Relaxed structures from a DFT study of MoO adsorbed on Si-terminated tetragonal MoSi2(112)

They can include metastable forms and reference structures, such as a clean host or a free molecule. Learned potentials proposed many of the starting structures, and made any amorphous part.

A slab (Mo25OSi60), relaxed in rev-vdW-DF2 with the first 48 atoms held:
86
Lattice="12.8556 0 0 -3.222 9.6417 0 0 0 25" pbc="T T F"
Si 3.178 3.18 6
Si 9.606 3.18 6
Si -0.039 6.394 6
Si 6.389 6.394 6
Si 3.172 9.608 6
Si 9.6 9.608 6
Si 5.609 2.397 6.673
Si 12.036 2.397 6.673
Si 2.392 5.611 6.673
Si 8.82 5.611 6.673
Si -0.825 8.825 6.673
Si 5.603 8.825 6.673
Mo 1.581 1.583 7.321
Mo 8.009 1.583 7.321
Mo 4.793 4.797 7.321
Mo 11.22 4.797 7.321
Mo 1.576 8.011 7.321
Mo 8.004 8.011 7.321
Si 3.982 0.769 7.968
Si 10.41 0.769 7.968
Si 0.765 3.983 7.968
Si 7.193 3.983 7.968
Si 3.977 7.197 7.968
Si 10.404 7.197 7.968
Si 3.196 3.199 8.641
Si 9.624 3.199 8.641
Si -0.02 6.413 8.641
Si 6.407 6.413 8.641
Si 3.191 9.627 8.641
Si 9.619 9.627 8.641
Mo 5.597 2.385 9.289
Mo 12.024 2.385 9.289
Mo 2.38 5.599 9.289
Mo 8.808 5.599 9.289
Mo -0.836 8.813 9.289
Mo 5.591 8.813 9.289
Si 1.57 1.571 9.937
Si 7.997 1.571 9.937
Si 4.781 4.785 9.937
Si 11.209 4.785 9.937
Si 1.564 7.999 9.937
Si 7.992 7.999 9.937
Si 4 0.787 10.609
Si 10.428 0.787 10.609
Si 0.784 4.001 10.609
Si 7.212 4.001 10.609
Si 3.995 7.215 10.609
Si 10.423 7.215 10.609
Mo 6.398 6.402 11.233
Mo 3.185 3.189 11.264
Mo 9.609 3.204 11.262
Mo -0.019 6.401 11.259
Mo 3.19 9.628 11.29
Mo 9.611 9.613 11.302
Si 5.623 2.394 11.849
Si 2.389 5.613 11.843
Si -0.833 8.82 11.848
Si 12.011 2.417 11.851
Si 8.836 5.6 11.873
Si 5.607 8.821 11.859
Si 7.995 8.006 12.555
Si 1.591 1.582 12.684
Si 4.775 4.794 12.696
Si 1.564 8.004 12.734
Si 8.015 1.586 12.78
Si 11.207 4.796 12.77
Mo 4.009 0.819 13.174
Mo 10.433 0.781 13.158
Mo 0.808 4.02 13.17
Mo 7.228 4.032 13.182
Mo -2.399 7.226 13.172
Mo 3.997 7.222 13.164
Si 6.35 6.437 13.804
Si 3.152 3.19 13.864
Si 9.639 3.187 13.864
Si -0.027 6.391 13.857
Si 3.133 9.631 13.883
Si 9.579 9.522 14.012
Si -0.632 2.304 14.298
Si 5.545 2.611 14.32
Si 2.466 5.656 14.324
Si -0.698 8.817 14.312
Si 8.727 5.79 14.4
Si 5.492 8.973 14.466
Mo 7.824 8.056 15.049
O 6.212 8.698 15.973

A slab (Mo25OSi60), relaxed in rev-vdW-DF2 with the first 48 atoms held:
86
Lattice="12.8556 0 0 -3.222 9.6417 0 0 0 25" pbc="T T F"
Si 3.178 3.18 6
Si 9.606 3.18 6
Si -0.039 6.394 6
Si 6.389 6.394 6
Si 3.172 9.608 6
Si 9.6 9.608 6
Si 5.609 2.397 6.673
Si 12.036 2.397 6.673
Si 2.392 5.611 6.673
Si 8.82 5.611 6.673
Si -0.825 8.825 6.673
Si 5.603 8.825 6.673
Mo 1.581 1.583 7.321
Mo 8.009 1.583 7.321
Mo 4.793 4.797 7.321
Mo 11.22 4.797 7.321
Mo 1.576 8.011 7.321
Mo 8.004 8.011 7.321
Si 3.982 0.769 7.968
Si 10.41 0.769 7.968
Si 0.765 3.983 7.968
Si 7.193 3.983 7.968
Si 3.977 7.197 7.968
Si 10.404 7.197 7.968
Si 3.196 3.199 8.641
Si 9.624 3.199 8.641
Si -0.02 6.413 8.641
Si 6.407 6.413 8.641
Si 3.191 9.627 8.641
Si 9.619 9.627 8.641
Mo 5.597 2.385 9.289
Mo 12.024 2.385 9.289
Mo 2.38 5.599 9.289
Mo 8.808 5.599 9.289
Mo -0.836 8.813 9.289
Mo 5.591 8.813 9.289
Si 1.57 1.571 9.937
Si 7.997 1.571 9.937
Si 4.781 4.785 9.937
Si 11.209 4.785 9.937
Si 1.564 7.999 9.937
Si 7.992 7.999 9.937
Si 4 0.787 10.609
Si 10.428 0.787 10.609
Si 0.784 4.001 10.609
Si 7.212 4.001 10.609
Si 3.995 7.215 10.609
Si 10.423 7.215 10.609
Mo 9.614 3.188 11.246
Mo 3.193 3.184 11.264
Mo -0.028 6.405 11.299
Mo 6.406 6.407 11.276
Mo 3.179 9.614 11.259
Mo 9.609 9.627 11.274
Si 5.608 2.401 11.845
Si -0.849 8.838 11.85
Si 5.604 8.825 11.846
Si 12.044 2.381 11.865
Si 2.385 5.601 11.85
Si 8.813 5.613 11.862
Si 11.218 4.791 12.513
Si 8.005 1.562 12.721
Si 1.598 8.007 12.69
Si 1.582 1.589 12.771
Si 4.797 4.787 12.761
Si 8.025 8.006 12.755
Mo 4.033 0.814 13.169
Mo 10.437 0.805 13.162
Mo 0.795 4.017 13.181
Mo 7.243 4.011 13.17
Mo 4.014 7.242 13.17
Mo 10.44 7.216 13.188
Si 3.206 3.177 13.873
Si 9.609 3.159 13.87
Si 6.425 6.4 13.867
Si -3.207 9.621 13.881
Si 3.197 9.587 13.861
Si -0.061 6.309 14.063
Si 5.8 2.34 14.321
Si 2.516 5.609 14.31
Si -0.556 8.711 14.284
Si 5.711 8.846 14.327
Si -0.819 2.467 14.362
Si 8.946 5.572 14.362
Mo 11.21 4.747 15.241
O 11.201 4.736 16.946

A slab (Mo25OSi60), relaxed in rev-vdW-DF2 with the first 48 atoms held:
86
Lattice="12.8556 0 0 -3.222 9.6417 0 0 0 25" pbc="T T F"
Si 3.178 3.18 6
Si 9.606 3.18 6
Si -0.039 6.394 6
Si 6.389 6.394 6
Si 3.172 9.608 6
Si 9.6 9.608 6
Si 5.609 2.397 6.673
Si 12.036 2.397 6.673
Si 2.392 5.611 6.673
Si 8.82 5.611 6.673
Si -0.825 8.825 6.673
Si 5.603 8.825 6.673
Mo 1.581 1.583 7.321
Mo 8.009 1.583 7.321
Mo 4.793 4.797 7.321
Mo 11.22 4.797 7.321
Mo 1.576 8.011 7.321
Mo 8.004 8.011 7.321
Si 3.982 0.769 7.968
Si 10.41 0.769 7.968
Si 0.765 3.983 7.968
Si 7.193 3.983 7.968
Si 3.977 7.197 7.968
Si 10.404 7.197 7.968
Si 3.196 3.199 8.641
Si 9.624 3.199 8.641
Si -0.02 6.413 8.641
Si 6.407 6.413 8.641
Si 3.191 9.627 8.641
Si 9.619 9.627 8.641
Mo 5.597 2.385 9.289
Mo 12.024 2.385 9.289
Mo 2.38 5.599 9.289
Mo 8.808 5.599 9.289
Mo -0.836 8.813 9.289
Mo 5.591 8.813 9.289
Si 1.57 1.571 9.937
Si 7.997 1.571 9.937
Si 4.781 4.785 9.937
Si 11.209 4.785 9.937
Si 1.564 7.999 9.937
Si 7.992 7.999 9.937
Si 4 0.787 10.609
Si 10.428 0.787 10.609
Si 0.784 4.001 10.609
Si 7.212 4.001 10.609
Si 3.995 7.215 10.609
Si 10.423 7.215 10.609
Mo 3.181 9.616 11.245
Mo 3.195 3.193 11.276
Mo 9.617 3.191 11.299
Mo -0.033 6.4 11.259
Mo 6.398 6.414 11.274
Mo 9.616 9.612 11.265
Si 2.394 5.611 11.846
Si 8.796 5.623 11.85
Si -0.825 8.829 11.846
Si 5.601 2.4 11.862
Si 12.031 2.386 11.85
Si 5.611 8.81 11.864
Si 8.007 1.578 12.513
Si 11.24 4.794 12.693
Si 1.571 7.991 12.721
Si 1.585 1.574 12.763
Si 4.813 4.793 12.758
Si 8.005 8.017 12.77
Mo 4.031 0.797 13.17
Mo 10.439 0.804 13.181
Mo 0.802 4.029 13.17
Mo 7.229 4.003 13.187
Mo -2.4 7.241 13.169
Mo 4.004 7.234 13.162
Si 3.211 3.192 13.866
Si -0.018 6.379 13.861
Si 6.435 6.409 13.88
Si 3.175 9.588 13.87
Si 9.626 9.609 13.873
Si 9.582 3.099 14.063
Si -0.711 2.412 14.31
Si 9.076 5.507 14.286
Si 2.483 5.649 14.327
Si -0.651 8.783 14.322
Si 5.733 2.359 14.361
Si 5.603 8.897 14.362
Mo 7.998 1.535 15.24
O 7.987 1.52 16.946

A slab (Mo25OSi60), relaxed in rev-vdW-DF2 with the first 48 atoms held:
86
Lattice="12.8556 0 0 -3.222 9.6417 0 0 0 25" pbc="T T F"
Si 3.178 3.18 6
Si 9.606 3.18 6
Si -0.039 6.394 6
Si 6.389 6.394 6
Si 3.172 9.608 6
Si 9.6 9.608 6
Si 5.609 2.397 6.673
Si 12.036 2.397 6.673
Si 2.392 5.611 6.673
Si 8.82 5.611 6.673
Si -0.825 8.825 6.673
Si 5.603 8.825 6.673
Mo 1.581 1.583 7.321
Mo 8.009 1.583 7.321
Mo 4.793 4.797 7.321
Mo 11.22 4.797 7.321
Mo 1.576 8.011 7.321
Mo 8.004 8.011 7.321
Si 3.982 0.769 7.968
Si 10.41 0.769 7.968
Si 0.765 3.983 7.968
Si 7.193 3.983 7.968
Si 3.977 7.197 7.968
Si 10.404 7.197 7.968
Si 3.196 3.199 8.641
Si 9.624 3.199 8.641
Si -0.02 6.413 8.641
Si 6.407 6.413 8.641
Si 3.191 9.627 8.641
Si 9.619 9.627 8.641
Mo 5.597 2.385 9.289
Mo 12.024 2.385 9.289
Mo 2.38 5.599 9.289
Mo 8.808 5.599 9.289
Mo -0.836 8.813 9.289
Mo 5.591 8.813 9.289
Si 1.57 1.571 9.937
Si 7.997 1.571 9.937
Si 4.781 4.785 9.937
Si 11.209 4.785 9.937
Si 1.564 7.999 9.937
Si 7.992 7.999 9.937
Si 4 0.787 10.609
Si 10.428 0.787 10.609
Si 0.784 4.001 10.609
Si 7.212 4.001 10.609
Si 3.995 7.215 10.609
Si 10.423 7.215 10.609
Mo 9.61 9.621 11.244
Mo 3.189 3.195 11.26
Mo 9.623 3.195 11.28
Mo -0.03 6.419 11.286
Mo 6.398 6.407 11.252
Mo 3.186 9.618 11.252
Si 5.625 2.353 11.841
Si 5.606 8.83 11.841
Si 12.033 2.397 11.86
Si 2.385 5.574 11.92
Si 8.827 5.607 11.854
Si -0.842 8.829 11.871
Si 1.595 1.599 12.557
Si 4.78 4.892 12.595
Si 7.984 8.016 12.731
Si 1.567 8.057 12.663
Si 7.955 1.597 12.813
Si 11.234 4.782 12.765
Mo 10.425 0.797 13.149
Mo 3.995 0.77 13.168
Mo 0.836 3.982 13.213
Mo 7.204 4.041 13.161
Mo -2.414 7.228 13.191
Mo 4.004 7.259 13.153
Si 6.317 0.019 13.883
Si 9.579 3.204 13.866
Si -0.056 6.402 13.866
Si 6.346 6.436 13.855
Si 9.547 9.62 13.867
Si 5.133 2.91 14.146
Si 8.724 5.803 14.322
Si 5.511 9.018 14.303
Si 12.032 2.374 14.368
Si 2.275 5.947 14.417
Si -0.92 9.007 14.365
Si 2.968 3.67 14.82
Mo 1.491 1.73 15.056
O 2.483 2.905 16.26
